Relaxed surfaces of W2Nb3Si3C (P63/mcm)

Miller indices refer to the conventional cell with roughly a = 7.5 Å, c = 5.2 Å. A slab's termination, or an adsorbate's site, needn't be the most stable one. Unless it was free, the lattice is the bulk crystal's, which may come from another functional.

A (10-10) slab (4 C, 12 Nb, 12 Si and 8 W atoms), relaxed in r2SCAN:
36
Lattice="5.2737 0 0 0 7.4388 0 0 0 26.4759" pbc="T T F"
Si 1.318 2.1 7.368
Si 3.955 5.339 7.368
W 0 0 7.968
W 2.637 0 7.968
Nb 3.955 2.788 8.431
Nb 1.318 4.651 8.431
Si 3.955 0.665 10.036
Nb 1.318 1.984 10.046
C 0 3.719 9.968
C 2.637 3.719 9.968
Nb 3.955 5.455 10.046
Si 1.318 6.774 10.036
Nb 3.955 2.838 11.496
Nb 1.318 4.601 11.496
W 0 0 12.178
W 2.637 0 12.178
Si 1.318 2.204 12.651
Si 3.955 5.235 12.651
Si 3.955 1.515 13.825
Si 1.318 5.924 13.825
W 0 3.719 14.298
W 2.637 3.719 14.298
Nb 1.318 0.881 14.98
Nb 3.955 6.557 14.98
Nb 3.955 1.735 16.429
Si 1.318 3.055 16.44
Si 3.955 4.384 16.44
Nb 1.318 5.704 16.429
C 0 0 16.508
C 2.637 0 16.508
Nb 1.318 0.932 18.045
Nb 3.955 6.507 18.045
W 0 3.719 18.508
W 2.637 3.719 18.508
Si 3.955 1.619 19.108
Si 1.318 5.82 19.108

A (11-20) slab (6 C, 18 Nb, 18 Si and 12 W atoms), relaxed in r2SCAN:
54
Lattice="5.2737 0 0 0 12.8844 0 0 0 25.7252" pbc="T T F"
Nb 3.955 0 7.551
Si 3.955 2.626 7.659
Si 3.955 10.259 7.659
Nb 1.318 1.681 8.349
Nb 1.318 11.203 8.349
Si 3.955 6.442 8.454
C 0.031 0 9.083
C 2.606 0 9.083
W 0.008 4.272 9.164
W 2.629 4.272 9.164
W 0.008 8.612 9.164
W 2.629 8.612 9.164
Si 1.318 6.442 9.469
Nb 3.955 1.513 10.078
Nb 3.955 11.371 10.078
Si 1.318 2.638 10.697
Si 1.318 10.247 10.697
Nb 1.318 0 10.841
Nb 3.955 6.442 11.118
Si 3.955 3.818 11.332
Si 3.955 9.067 11.332
Nb 1.318 4.91 11.981
Nb 1.318 7.974 11.981
Si 3.955 0 12.197
W 0 2.149 12.863
W 2.637 2.149 12.863
C 0 6.442 12.863
C 2.637 6.442 12.863
W 0 10.735 12.863
W 2.637 10.735 12.863
Si 1.318 0 13.528
Nb 3.955 4.91 13.744
Nb 3.955 7.974 13.744
Si 1.318 3.818 14.393
Si 1.318 9.067 14.393
Nb 1.318 6.442 14.607
Nb 3.955 0 14.884
Si 3.955 2.638 15.028
Si 3.955 10.247 15.028
Nb 1.318 1.513 15.648
Nb 1.318 11.371 15.648
Si 3.955 6.442 16.257
C 2.668 0 16.643
C 5.243 0 16.643
W 2.645 4.272 16.561
W 5.266 4.272 16.561
W 2.645 8.612 16.561
W 5.266 8.612 16.561
Si 1.318 6.442 17.271
Nb 3.955 1.681 17.376
Nb 3.955 11.203 17.376
Si 1.318 2.626 18.066
Si 1.318 10.259 18.066
Nb 1.318 0 18.174

A (11-22) slab (10 C, 30 Nb, 30 Si and 20 W atoms), relaxed in r2SCAN:
90
Lattice="9.1186 0 0 0 12.8844 0 0 0 24.7418" pbc="T T F"
Si 6.528 0 7.492
Si 5.636 3.832 7.84
Si 5.636 9.052 7.84
C 3.163 0 7.884
Nb 1.738 1.564 7.917
Nb 1.738 11.32 7.917
Si 0.491 3.821 8.032
C 7.667 6.442 8.017
Si 0.491 9.063 8.032
W 7.609 2.196 8.148
W 7.609 10.688 8.148
Si 8.828 0 8.236
W 3.074 4.155 8.162
W 3.074 8.73 8.162
Nb 0.653 6.442 8.261
Nb 5.635 6.442 8.258
Nb 4.624 1.487 8.621
Nb 4.624 11.397 8.621
Si 3.21 6.442 9.362
Nb 7.688 4.879 9.608
Nb 7.688 8.005 9.608
Si 2.645 2.612 10.115
Si 2.645 10.273 10.115
C 4.64 0 10.195
W 0.035 2.136 10.184
W 4.57 4.319 10.206
C 0.04 6.442 10.243
W 4.57 8.566 10.206
W 0.035 10.749 10.184
Nb 2.458 0 10.276
Nb 6.901 0 10.318
Si 6.572 2.645 10.412
Si 6.572 10.239 10.412
Nb 1.507 4.891 10.811
Nb 1.507 7.993 10.811
Si 5.935 6.442 10.935
Si 0.215 0 11.659
Nb 4.641 1.538 11.778
Nb 4.641 11.346 11.778
Si 8.655 3.804 12.162
Si 8.655 9.08 12.162
Nb 8.472 6.442 12.302
C 6.1 0 12.371
W 1.541 2.138 12.371
W 6.1 4.307 12.371
C 1.541 6.442 12.371
Nb 3.728 6.442 12.44
W 6.1 8.577 12.371
W 1.541 10.747 12.371
Si 3.545 3.804 12.58
Si 3.545 9.08 12.58
Nb 7.56 1.538 12.964
Nb 7.56 11.346 12.964
Si 2.867 0 13.083
Si 6.266 6.442 13.807
Nb 1.575 4.891 13.931
Nb 1.575 7.993 13.931
Si 5.628 2.645 14.33
Si 5.628 10.239 14.33
Nb 5.299 0 14.424
Nb 0.623 0 14.466
C 7.56 0 14.547
W 7.631 4.319 14.536
C 3.042 6.442 14.499
W 7.631 8.566 14.536
W 3.047 2.136 14.558
Si 0.436 2.612 14.627
Si 0.436 10.273 14.627
W 3.047 10.749 14.558
Nb 4.512 4.879 15.134
Nb 4.512 8.005 15.134
Si 8.99 6.442 15.38
Nb 7.576 1.487 16.121
Nb 7.576 11.397 16.121
Si 3.372 0 16.506
Nb 2.429 6.442 16.481
Nb 6.565 6.442 16.484
W 4.591 2.196 16.594
W 0.008 4.155 16.58
W 0.008 8.73 16.58
W 4.591 10.688 16.594
Si 2.59 3.821 16.71
C 4.534 6.442 16.725
Si 2.59 9.063 16.71
Nb 1.344 1.564 16.825
Nb 1.344 11.32 16.825
C 9.037 0 16.858
Si 6.564 3.832 16.902
Si 6.564 9.052 16.902
Si 5.672 0 17.25

A (21-30) slab (10 C, 30 Nb, 30 Si and 20 W atoms), relaxed in r2SCAN:
90
Lattice="5.2737 0 0 0 19.6813 0 0 0 28.4911" pbc="T T F"
Si 3.955 16.404 7.456
Nb 3.955 13.779 7.845
Nb 1.318 15.576 8.315
Si 3.955 11.224 8.443
W 0.005 18.25 8.681
W 2.632 18.25 8.681
Si 1.318 0.747 8.757
Nb 1.318 12.287 8.951
C 0.029 14.062 9.356
C 2.608 14.062 9.356
Si 3.955 3.747 9.795
Si 3.955 7.631 9.921
Nb 3.955 1.025 9.984
Nb 3.955 15.718 10.057
W 0.01 9.89 10.229
W 2.627 9.89 10.229
Si 1.318 16.951 10.451
Nb 1.318 2.802 10.587
Nb 3.955 12.761 10.619
Si 1.318 7.798 10.911
Si 3.955 18.202 10.854
W 0.003 5.6 10.971
W 2.634 5.6 10.971
Nb 1.318 14.396 11.09
Nb 1.318 19.434 11.262
Si 1.318 11.782 11.44
C 0.001 1.423 11.738
C 2.636 1.423 11.738
Si 3.955 10.734 12.278
Nb 3.955 3.04 12.352
Si 3.955 14.633 12.425
Nb 3.955 8.111 12.535
W 0.001 16.866 12.666
W 2.636 16.866 12.666
Si 1.318 4.282 12.764
Nb 3.955 0.093 12.913
Nb 1.318 9.782 13.108
Si 3.955 5.562 13.186
Nb 1.318 1.754 13.463
W 0.003 12.653 13.489
W 2.634 12.653 13.489
Nb 1.318 6.765 13.642
Si 1.318 14.892 13.738
Si 1.318 18.796 13.792
C 0 8.435 14.246
C 2.637 8.435 14.246
Si 3.955 17.755 14.699
Si 3.955 1.977 14.753
Nb 3.955 10.105 14.849
W 2.64 4.217 15.002
W 5.271 4.217 15.002
Nb 3.955 15.116 15.028
Si 1.318 11.308 15.305
Nb 3.955 7.088 15.383
Nb 1.318 16.776 15.579
Si 3.955 12.587 15.727
W 2.638 0.004 15.825
W 5.273 0.004 15.825
Nb 1.318 8.759 15.957
Si 1.318 2.237 16.066
Nb 1.318 13.83 16.139
Si 1.318 6.135 16.213
C 2.638 15.446 16.754
C 5.273 15.446 16.754
Si 3.955 5.087 17.052
Nb 3.955 17.117 17.229
Nb 3.955 2.474 17.401
W 2.639 11.269 17.52
W 5.271 11.269 17.52
Si 3.955 9.072 17.58
Si 1.318 18.349 17.637
Nb 1.318 4.109 17.872
Nb 3.955 14.067 17.904
Si 3.955 19.6 18.04
W 2.646 6.98 18.262
W 5.264 6.98 18.262
Nb 1.318 1.152 18.434
Nb 1.318 15.845 18.507
Si 1.318 9.239 18.57
Si 1.318 13.123 18.696
C 2.666 2.807 19.135
C 5.245 2.807 19.135
Nb 3.955 4.582 19.54
Si 3.955 16.123 19.734
W 2.642 18.301 19.81
W 5.269 18.301 19.81
Si 1.318 5.646 20.048
Nb 3.955 1.294 20.176
Nb 1.318 3.091 20.646
Si 1.318 0.466 21.035

A (10-11) slab (12 C, 36 Nb, 36 Si and 24 W atoms), relaxed in r2SCAN:
108
Lattice="9.1186 0 0 3.05 13.5837 0 0 0 27.1392" pbc="T T F"
C 1.598 0.995 7.377
Nb 3.7 0.774 7.726
Nb 8.71 0.813 7.71
Si 11.672 11.789 8.052
Si 5.781 5.056 8.171
W 3.231 5.258 8.309
Si 6.55 11.827 8.256
W 9.12 12.264 8.283
Si 6.263 1.241 8.536
Si 9.718 5.103 8.505
Nb 1.661 2.736 8.658
W 7.661 3.414 8.82
Si 3.474 7.93 8.753
Nb 7.778 9.64 8.83
W 4.525 10.301 8.834
C 9.19 8.184 9.296
Nb 4.624 13.312 9.344
Nb 10.679 9.794 9.54
C 3.108 1.39 9.554
Nb 4.65 3.074 9.555
Nb 7.795 6.58 9.604
Si 5.805 8.297 9.769
Si 8.974 1.609 10.204
W 4.593 6.106 10.219
W 10.633 12.966 10.175
Nb 10.658 6.927 10.378
Nb 4.573 0.1 10.561
Si 2.597 4.487 10.596
Si 8.718 11.294 10.599
W 6.088 10.849 10.784
W 9.127 4.085 10.851
Si 6.594 4.607 10.879
Si 3.519 11.419 10.859
Nb 2.433 2.025 11.5
C 4.629 2.023 11.542
C 10.702 8.819 11.48
Nb 8.512 8.85 11.536
Nb 6.799 2.065 11.614
Nb 3.799 8.837 11.57
W 0.046 0.012 12.213
Si 8.692 6.291 12.168
W 6.135 6.825 12.206
Si 5.632 13.065 12.168
Nb 10.706 10.782 12.516
Nb 4.626 3.987 12.555
Si 3.551 6.391 12.56
Si 9.639 13.197 12.568
Si 9.339 2.509 12.925
W 1.531 4.771 12.903
Si 6.301 9.304 12.885
W 7.607 11.542 12.879
Nb 4.636 1.098 13.542
Nb 10.717 7.878 13.47
C 3.062 9.509 13.547
C 6.104 2.734 13.592
Nb 4.53 11.144 13.597
Nb 7.567 4.365 13.669
W 7.635 7.471 14.236
Si 8.946 9.733 14.214
W 1.559 0.7 14.26
Si 2.865 2.938 14.255
Nb 7.578 1.461 14.623
Si 5.615 5.851 14.579
Nb 4.539 8.255 14.584
Si 11.696 12.629 14.571
W 3.03 5.417 14.933
W 9.12 12.23 14.926
Si 9.592 5.951 14.971
Si 6.584 12.761 14.971
Nb 2.366 10.177 15.525
Nb 5.367 3.405 15.569
Nb 9.772 3.392 15.604
C 4.537 10.219 15.597
Nb 6.733 10.217 15.64
C 7.583 3.423 15.659
Si 5.647 0.823 16.281
Si 2.572 7.635 16.26
W 9.157 8.157 16.289
W 3.078 1.394 16.355
Si 0.447 0.949 16.54
Si 6.569 7.756 16.544
Nb 4.593 12.142 16.578
Nb 7.627 5.316 16.762
W 4.573 6.137 16.92
Si 9.31 10.633 16.936
W 10.701 12.86 16.964
Si 3.361 3.945 17.37
Nb 1.371 5.663 17.535
Nb 7.605 2.449 17.599
Nb 4.516 9.168 17.584
C 6.058 10.853 17.585
C 9.095 4.058 17.843
Nb 7.592 12.514 17.795
W 4.641 1.941 18.305
Nb 1.388 2.602 18.309
W 10.623 8.829 18.319
Si 5.692 4.312 18.386
Nb 7.505 9.506 18.481
Si 8.566 7.14 18.634
Si 2.903 11.002 18.603
W 5.935 6.984 18.83
Si 2.616 0.415 18.883
W 3.095 13.562 18.857
Si 3.385 7.186 18.968
Si 6.613 0.453 19.087
Nb 9.575 11.429 19.429
Nb 5.466 11.468 19.413
C 7.568 11.247 19.762
